Relaxed structures: amorphous Zr35Al34Hf20Ba11 oxide

A learned potential made each cell by melting and quenching, and DFT then relaxed it at 0 K.

A cell of the glass, with its volume free (Al12Ba4Hf7O62Zr13), relaxed in r2SCAN+rVV10:
98
Lattice="10.796 0 0 0 10.796 0 0 0 10.796" pbc="T T T"
O 4.075 3.989 0.319
Ba 9.066 1.204 0.359
O 2.817 9.435 0.484
Al 1.239 3.774 0.709
Al 9.259 5.202 0.708
O 0.232 5.166 0.769
Zr 5.167 2.11 0.858
O 7.049 7.878 0.959
Al 1.174 9.847 0.957
O 0.452 2.344 1.311
O 0.282 8.334 1.307
O 5.015 6.008 1.436
O 7.755 4.465 1.541
O 6.532 0.843 1.821
Ba 4.968 9.303 1.763
O 2.31 3.934 2.142
Al 4.003 4.663 2.147
O 9.039 6.369 2.11
O 3.592 1.318 2.49
Zr 6.947 6.591 2.489
O 1.128 10.693 2.522
O 5.238 3.357 2.571
Zr 1.515 1.958 2.903
O 8.737 2.054 2.945
O 1.278 6.488 2.937
Hf 7.219 3.425 3.143
Zr 10.368 7.45 3.218
O 9.235 10.006 3.19
Zr 7.622 0.323 3.598
O 5.685 7.6 3.745
O 3.716 5.254 3.819
O 0.176 3.467 3.895
Al 0.04 10.316 3.874
Zr 1.54 5.029 4.204
O 6.609 5.122 4.191
O 8.275 7.399 4.216
O 6.095 10.053 4.235
Hf 4.301 1.799 4.326
O 6.39 1.867 4.394
Al 9.705 2.37 4.466
O 0.321 1.11 4.637
O 2.556 2.872 4.592
O 0.416 8.808 4.622
O 10.348 5.975 4.794
O 8.383 3.564 4.95
Al 4.957 5.041 5.014
Hf 6.833 8.414 5.276
Ba 3.192 8.573 5.315
O 8.629 1.176 5.405
O 3.261 0.611 5.514
Zr 8.565 5.502 5.493
O 4.934 3.363 5.586
O 1.969 6.333 5.69
Zr 1.897 2 6.419
Zr 6.681 2.496 6.422
O 4.598 6.03 6.404
O 7.442 6.808 6.539
O 7.965 9.752 6.453
O 1.553 4.01 6.847
O 5.548 8.525 6.866
Ba 10.395 7.731 7.122
Hf 9.233 0.591 7.27
O 9.388 4.958 7.295
O 5.689 0.982 7.44
O 6.579 4.338 7.398
O 0.052 2.039 7.466
Zr 2.636 5.778 7.469
O 0.011 10.218 7.494
O 2.829 7.737 7.706
O 8.206 2.383 7.823
O 3.26 2.248 7.875
Zr 5.944 6.49 7.906
Hf 6.639 9.839 8.136
Zr 0.005 3.998 8.33
O 2.642 10.489 8.436
Al 4.123 0.732 8.537
O 0.859 5.868 8.651
O 4.022 4.88 8.844
O 7.329 8.102 8.818
Al 0.97 10.244 8.944
O 8.238 10.79 8.899
Hf 7.549 3.828 9.148
O 4.975 10.038 9.311
O 1.043 8.523 9.388
Al 3.361 3.264 9.45
Zr 3.33 8.624 9.46
O 4.894 7.261 9.583
O 6.927 5.68 9.685
O 1.631 3.492 9.811
O 9.362 3.886 10.035
O 4.011 1.659 10.094
O 9.351 6.659 10.337
Al 7.697 7.236 10.252
O 6.635 2.617 10.386
O 0.439 0.039 10.482
Al 4.287 5.808 10.521
O 2.681 6.644 10.644
Hf 0.698 6.951 10.609

A cell of the glass, with its volume free (Al12Ba4Hf8O62Zr12), relaxed in r2SCAN+rVV10:
98
Lattice="10.914 0 0 0 10.914 0 0 0 10.914" pbc="T T T"
Zr 6.42 1.367 0.066
O 7.313 8.001 0.087
Al 9.028 7.681 0.235
O 0.699 5.802 0.34
O 5.743 10.24 0.367
O 8.742 3.739 0.561
O 3.698 6.249 0.599
O 9.906 9.212 0.592
O 1.379 2.906 0.66
Zr 3.722 10.364 0.782
O 1.673 0.021 0.855
O 5.832 3.002 1.107
O 1.626 7.906 1.413
O 9.158 6.465 1.499
O 7.372 0.932 1.899
Al 8.886 4.752 1.966
O 4.271 0.859 2.229
Zr 0.542 9.645 2.17
Hf 0.403 6.306 2.319
O 5.678 6.561 2.317
O 3.984 9.026 2.266
Zr 3.553 6.999 2.402
Ba 6.578 8.967 2.458
O 10.473 0.395 2.56
Zr 5.374 2.305 2.932
O 10.372 4.603 2.927
O 2.115 5.614 2.881
Ba 1.234 2.547 3.235
Zr 8.7 0.641 3.413
O 7.74 4.646 3.378
O 10.765 7.952 3.542
O 4.898 4.125 3.757
O 8.621 9.544 3.771
O 1.645 9.735 3.849
O 9.569 2.36 3.998
Zr 6.055 5.797 4.119
O 6.575 1.333 4.352
O 4.19 6.8 4.362
O 3.656 2.146 4.513
Zr 9.095 3.976 4.889
O 7.089 7.463 4.933
Ba 3.879 10.52 4.91
Hf 9.085 8.039 5.029
Al 1.15 8.516 5.041
O 9.573 6.039 5.157
O 1.441 6.727 5.279
O 8.82 0.41 5.669
Zr 4.207 3.574 5.768
Al 3.229 6.954 5.827
O 0.115 4.016 6.023
O 5.917 4.775 5.986
Al 0.207 5.785 6.055
O 10.705 8.979 6.088
Hf 6.995 1.089 6.227
O 2.532 8.657 6.219
O 0.919 1.07 6.296
O 7.927 3.08 6.303
O 6.396 10.128 6.31
O 3.249 5.339 6.6
O 4.649 7.71 6.693
Zr 10.317 0.034 6.903
O 5.367 2.182 6.969
Hf 6.523 8.176 7.003
O 8.601 8.067 7.068
O 2.803 2.931 7.205
Zr 0.793 2.694 7.547
O 10.552 6.431 7.552
O 3.726 10.742 7.689
Zr 6.758 4.13 7.751
O 9.868 1.713 7.979
O 7.02 6.266 7.957
Al 8.825 6.338 8.197
Hf 3.519 8.765 8.18
Al 3.589 5.255 8.342
Al 10.691 8.113 8.268
Hf 3.777 1.592 8.448
O 8.615 4.572 8.625
O 4.933 4.177 8.676
O 1.485 8.069 8.725
O 5.756 8.93 8.712
O 10.307 9.847 8.686
O 3.841 6.868 8.96
O 1.833 1.524 9.152
O 7.192 2.431 9.321
O 0.083 3.65 9.273
O 2.287 5.012 9.453
O 9.507 7.354 9.509
Hf 9.176 2.896 9.72
O 7.868 10.668 9.954
Al 6.68 9.355 10.099
Al 9.593 10.452 10.209
O 4.483 1.22 10.258
O 3.291 9.015 10.254
Hf 2.25 7.037 10.377
Al 1.146 4.273 10.522
O 10.226 1.149 10.57
Al 1.073 1.382 10.765
Ba 5.997 5.519 10.876

A cell of the glass, with its volume free (Al12Ba4Hf7O62Zr13), relaxed in r2SCAN+rVV10:
98
Lattice="10.9146 0 0 0 10.9146 0 0 0 10.9146" pbc="T T T"
Zr 1.304 5.125 0.001
Zr 9.963 7.845 0.141
O 8.127 3.64 0.456
Al 4.739 2.045 0.597
O 5.397 3.746 0.677
O 0.861 3.335 0.787
O 0.279 9.292 0.752
Al 8.709 5.166 1.019
O 10.407 5.795 1.178
O 5.79 8.468 1.327
Al 4.383 7.087 1.375
O 2.94 5.803 1.456
O 5.533 0.758 1.551
Hf 4.4 10.128 1.761
O 8.897 7.911 1.941
O 2.474 10.878 1.936
Ba 8.039 1.537 2.025
O 0.006 0.779 2.141
Zr 1.617 2.029 2.108
O 3.63 2.583 2.128
O 5.578 6.091 2.158
Hf 4.746 4.245 2.561
O 3.561 8.125 2.632
Hf 0.781 9.89 2.595
O 8.212 5.541 2.713
Hf 7.041 7.485 2.81
O 0.687 7.717 2.923
Zr 2.179 6.351 3.253
Hf 10.006 6.54 3.283
O 6.255 3.605 3.572
O 0.596 5.134 3.564
O 6.966 9.342 3.689
O 4.415 10.394 3.849
O 3.41 4.776 4.041
O 1.242 2.506 4.061
O 8.497 0.674 4.21
O 10.515 9.777 4.303
Al 3.552 8.697 4.412
O 8.932 3.194 4.471
O 8.853 7.707 4.499
O 2.036 9.578 4.457
O 6.439 6.639 4.584
Zr 7.503 4.732 4.729
Al 5.818 10.062 4.802
Hf 8.622 9.726 4.939
O 2.858 7.119 4.996
Zr 10.838 3.704 5.073
O 9.552 5.525 5.164
Ba 3.106 1.111 5.618
O 4.95 8.722 5.558
Al 0.722 9.247 5.619
O 6.783 0.033 5.911
Zr 8.241 1.687 5.934
Zr 3.056 5.182 6.043
O 6.903 3.306 6.221
Al 9.128 6.999 6.255
O 0.991 4.905 6.37
O 10.892 7.799 6.38
O 9.45 10.741 6.532
O 10.261 2.254 6.578
O 7.486 5.783 6.654
Hf 6.059 7.397 6.668
O 7.932 8.483 6.731
O 3.321 3.421 6.808
O 1.206 10.441 6.803
O 5.007 5.596 6.856
Al 0.106 0.771 7.372
Al 6.45 4.436 7.497
O 2.622 6.369 7.76
O 4.531 1.262 7.98
O 7.771 1.291 8.029
Zr 0.581 6.276 7.982
O 9.453 6.496 7.996
O 4.65 8.113 8.146
O 1.483 1.706 8.251
Zr 8.508 10.139 8.282
Al 6.11 0.991 8.669
Zr 3.191 2.628 8.757
O 6.511 6.83 8.786
O 10.211 0.197 8.891
O 5.296 4.082 8.874
O 7.688 4.307 8.878
Zr 4.237 5.925 8.916
Al 8.08 6.052 8.986
O 6.537 10.208 9.027
O 0.326 4.679 9.205
Ba 9.831 2.671 9.517
O 8.84 8.806 9.736
Ba 1.853 10.24 9.698
O 2.921 4.567 9.777
Zr 5.564 8.631 9.849
O 0.748 7.092 9.948
O 6.191 1.881 10.187
Al 6.604 3.615 10.252
O 3.31 1.688 10.545
O 4.352 7.011 10.56
O 8.35 6.32 10.684
O 4.131 9.733 10.695

A cell of the glass, with its volume free (Al14Ba4Hf7O65Zr13), relaxed in r2SCAN+rVV10:
103
Lattice="11.0211 0 0 0 11.0211 0 0 0 11.0211" pbc="T T T"
O 7.954 1.836 0.11
Al 9.598 2.385 0.357
O 5.673 0.718 0.491
O 3.454 6.477 0.502
Al 9.223 8.32 0.513
O 8.406 9.957 0.509
Al 4.66 2.354 0.564
O 3.588 3.87 0.71
O 10.607 1.114 0.858
Al 1.056 7.964 0.879
O 10.747 9.125 1.024
O 0.361 6.317 1.087
O 9.631 3.947 1.283
Al 9.918 10.653 1.348
Zr 2.193 5.087 1.433
O 5.861 6.377 1.465
O 8.732 7.284 1.82
O 2.41 8.378 1.895
O 5.081 9.312 1.884
O 4.826 2.099 2.339
Ba 7.016 3.964 2.301
Hf 4.261 7.465 2.259
Zr 5.889 0.162 2.518
O 2.196 1.259 2.838
Zr 10.187 5.895 3.042
O 0.944 4.71 3.095
O 3.356 5.674 3.099
O 9.866 10.691 3.066
O 7.326 1.349 3.238
Zr 7.376 7.634 3.372
Ba 10.948 2.217 3.544
O 0.058 7.537 3.527
Al 3.651 1.693 3.603
Ba 1.545 10.042 3.668
O 8.046 5.849 3.827
O 6.933 9.779 3.843
O 5.44 7.571 3.957
O 4.573 0.201 4.101
O 8.879 3.468 4.183
Al 7.669 2.216 4.731
O 8.82 8.222 4.707
Zr 8.81 10.329 4.716
Hf 2.39 4.906 4.78
O 3.573 2.819 4.953
O 6.596 3.815 5.044
O 3.292 8.758 5.007
Zr 5.178 9.406 5.144
O 10.157 5.74 5.185
O 9.054 1.232 5.345
O 1.154 3.523 5.507
O 1.708 6.634 5.481
Hf 10.715 7.673 5.532
O 10.691 9.823 5.595
Hf 8.431 4.79 5.677
O 1.953 0.689 6.158
O 6.707 1.601 6.182
Al 2.635 7.879 6.342
Al 2.191 2.471 6.43
O 3.715 4.834 6.431
O 6.37 8.481 6.421
Zr 5.283 3.129 6.453
O 8.314 10.395 6.814
O 4.497 10.13 7.029
Al 8.378 1.18 7.074
O 7.478 5.842 7.053
O 1.158 8.527 7.061
O 8.838 3.292 7.247
O 9.579 7.607 7.34
Al 3.3 0.311 7.386
Zr 0.458 10.677 7.444
O 3.663 2.066 7.5
O 3.867 7.442 7.55
O 10.193 1.203 7.722
Al 3.339 5.773 7.873
Al 8.898 9.176 7.854
O 1.214 2.922 8.062
Al 10.424 2.949 8.08
O 6.073 3.607 8.162
O 1.672 6.082 8.206
Hf 5.564 8.532 8.185
O 2.132 10.778 8.564
O 7.551 1.13 8.73
O 10.171 5.466 8.668
Hf 8.112 6.527 8.725
Zr 0.369 7.44 8.733
O 10.359 9.598 8.735
O 7.631 8.607 8.911
O 3.797 4.776 9.229
O 5.927 6.753 9.326
Zr 7.472 3.155 9.458
Zr 2.523 3.264 9.635
O 5.492 9.974 9.583
O 9.808 3.104 9.769
O 7.995 5.055 10.157
O 9.638 7.249 10.225
O 1.45 8.143 10.221
Hf 7.062 10.989 10.283
O 3.444 1.73 10.427
Zr 10.198 5.123 10.644
Zr 5.124 5.52 10.744
O 1.109 4.183 10.787
O 5.893 3.529 10.882
Ba 3.203 10.224 10.884

A cell of the glass, with its volume free (Al12Ba4Hf7O62Zr13), relaxed in r2SCAN+rVV10:
98
Lattice="10.7609 0 0 0 10.7609 0 0 0 10.7609" pbc="T T T"
O 3.913 2.143 0.029
O 6.685 5.205 0.173
Zr 2.508 5.515 0.241
O 0.435 8.759 0.194
O 2.076 0.363 0.268
O 8.804 6.43 0.391
O 3.458 7.161 0.357
O 7.752 2.919 0.603
Al 8.414 4.683 0.585
O 8.748 9.821 0.641
O 10.253 1.514 1.053
O 0.7 6.026 1.089
Zr 0.249 10.424 1.254
Hf 6.979 10.385 1.431
Zr 3.704 0.786 1.573
O 4.854 9.913 1.61
O 5.494 2.405 1.854
O 3.443 4.696 1.879
Ba 5.343 6.843 2.001
Ba 0.526 3.635 2.293
O 8.754 4.546 2.312
O 7.79 0.99 2.634
O 2.056 10.278 2.637
Zr 7.415 3.069 2.802
O 2.77 2.026 2.906
Ba 9.193 7.411 3.033
O 6.745 8.987 2.95
O 10.114 9.97 3.031
Zr 4.258 3.493 3.211
O 6.066 4.7 3.232
Al 5.157 9.565 3.615
O 4.881 0.526 3.78
O 3.772 8.415 3.805
Al 2.044 8.808 3.765
O 1.049 7.385 3.935
Al 1.954 0.73 4.093
O 0.467 1.663 4.129
Zr 9.368 0.688 4.175
O 8.86 2.734 4.252
O 6.06 2.853 4.597
O 0.654 4.449 4.808
O 3.526 4.125 4.932
O 1.586 9.974 5.016
Al 5.873 1.2 5.102
O 9.581 6.101 5.148
O 5.226 6.28 5.053
O 7.459 0.348 5.235
Al 5.992 4.678 5.166
O 2.852 1.413 5.484
O 5.402 9.354 5.537
Zr 9.502 4.027 5.69
Zr 0.852 6.434 5.733
Hf 1.95 3.21 5.807
Zr 4.277 7.707 5.878
O 10.049 0.116 6.037
O 7.604 4.898 5.977
O 7.806 8.23 6.095
Al 7 9.727 6.221
O 2.269 7.897 6.355
O 5.285 1.151 6.744
O 10.515 7.799 6.789
Hf 0.745 9.565 6.821
O 0.184 2.846 6.857
O 5.459 4.18 6.872
O 1.979 4.969 7.036
Zr 8.636 6.723 6.992
Al 3.527 1.047 7.104
O 8.427 2.816 7.209
O 10.067 5.212 7.429
Hf 9.758 1.284 7.728
O 2.925 2.724 7.688
Al 7.075 3.94 7.652
O 4.406 6.861 7.722
O 1.959 0.16 7.76
Zr 3.916 4.916 7.838
O 6.906 10.237 7.914
O 7.431 5.561 8.437
O 10.054 10.045 8.369
Al 5.929 0.906 8.59
Hf 0.455 4.103 8.683
O 4.138 0.619 8.789
O 6.288 2.708 8.89
O 8.902 7.627 8.969
O 0.244 1.995 9.185
O 1.165 6.019 9.296
O 8.595 1.105 9.366
Zr 8.256 9.665 9.424
Hf 2.362 1.667 9.519
Ba 4.292 8.88 9.599
O 4.273 4.695 9.758
Al 7.468 6.641 9.888
O 1.847 3.621 10.131
O 9.685 4.005 10.177
O 6.711 8.19 10.237
O 6.393 0.205 10.316
Hf 10.576 7.039 10.345
Al 9.288 2.225 10.526
Zr 5.632 3.354 10.672

A cell of the glass, with its volume free (Al12Ba4Hf8O64Zr13), relaxed in r2SCAN+rVV10:
101
Lattice="10.9129 0 0 0 10.9129 0 0 0 10.9129" pbc="T T T"
Hf 5.236 3.908 0.041
O 8.788 4.822 0.036
O 10.613 7.53 0.035
O 3.854 2.365 0.185
O 9.771 1.78 0.363
O 7.83 7.217 0.795
O 6.242 5.358 0.985
O 7.336 0.235 1.182
O 4.019 7.392 1.193
O 6.248 2.721 1.286
O 3.75 4.58 1.392
Hf 7.534 9.094 1.624
O 1.578 9.152 1.581
O 1.83 1.32 1.841
Hf 0.039 2.763 1.82
O 9.483 9.354 1.793
O 1.387 6.409 1.943
Zr 3.481 9.755 1.941
Hf 0.005 7.901 1.998
Al 6.183 1.191 2.091
Zr 8.091 5.245 2.062
Zr 3.359 2.697 2.174
O 9.431 3.789 2.412
O 5.528 9.309 2.351
O 4.426 0.831 2.519
Zr 3.173 6.157 2.681
O 1.687 3.754 2.947
O 9.474 6.571 2.937
O 10.692 1.465 3.384
O 3.31 8.187 3.502
Al 1.411 0.947 3.55
O 7.469 8.174 3.614
O 6.693 1.121 3.773
O 4.614 3.193 3.754
O 7.271 4.626 3.808
O 2.138 10.378 3.945
O 4.975 6.244 3.953
O 0.196 8.337 4.083
Zr 5.432 8.259 4.101
Al 1.894 8.754 4.439
O 2.214 5.933 4.62
O 2.389 1.917 4.737
Ba 8.7 2.411 4.731
Zr 9.266 7.603 4.711
Zr 5.042 1.347 4.781
Zr 5.642 4.554 4.927
O 4.861 10.128 4.93
Hf 1.833 3.932 5.062
O 10.753 3.81 5.408
O 6.272 2.842 6.003
O 3.751 4.032 6.046
O 8.566 6.22 6.088
O 2.166 8.43 6.123
O 8.397 8.86 6.102
O 5.636 8.11 6.159
Al 1.883 6.627 6.255
O 0.05 7.003 6.509
Al 5.242 9.856 6.686
Ba 1.953 0.306 6.848
O 5.187 0.768 6.755
O 1.45 4.967 6.896
O 5.998 5.523 6.874
Zr 10.285 4.979 6.994
O 8.106 0.976 7.083
Zr 7.245 7.477 7.177
O 10.684 9.997 7.45
O 3.239 6.626 7.487
O 8.491 3.979 7.839
Al 0.028 8.276 7.766
O 3.876 9.812 7.813
Zr 8.706 10.181 7.831
Hf 6.498 1.823 7.893
Hf 4.012 4.832 7.86
O 6.578 9.519 8.011
Al 6.988 4.793 8.147
Al 3.162 8.255 8.167
O 0.069 2.802 8.358
O 9.239 7.996 8.444
O 5.774 3.623 8.747
O 1.48 8.285 8.776
O 2.813 3.806 8.967
O 10.345 5.43 9.018
O 7.231 6.351 8.994
O 5.367 0.689 9.341
O 2.195 1.145 9.341
Al 1.509 2.779 9.403
O 4.476 8.088 9.384
Al 5.295 9.723 9.502
O 7.813 2.145 9.624
Zr 9.561 3.359 9.718
O 4.629 5.568 9.793
O 8.866 10.523 9.777
Al 3.771 0.939 10.114
Hf 9.077 6.69 10.081
Ba 1.859 6.038 10.358
Ba 0.475 10.34 10.553
O 6.407 9.008 10.726
Al 8.293 0.914 10.793
O 0.714 3.466 10.855
Zr 5.57 7.084 10.851
O 3.813 10.28 10.905
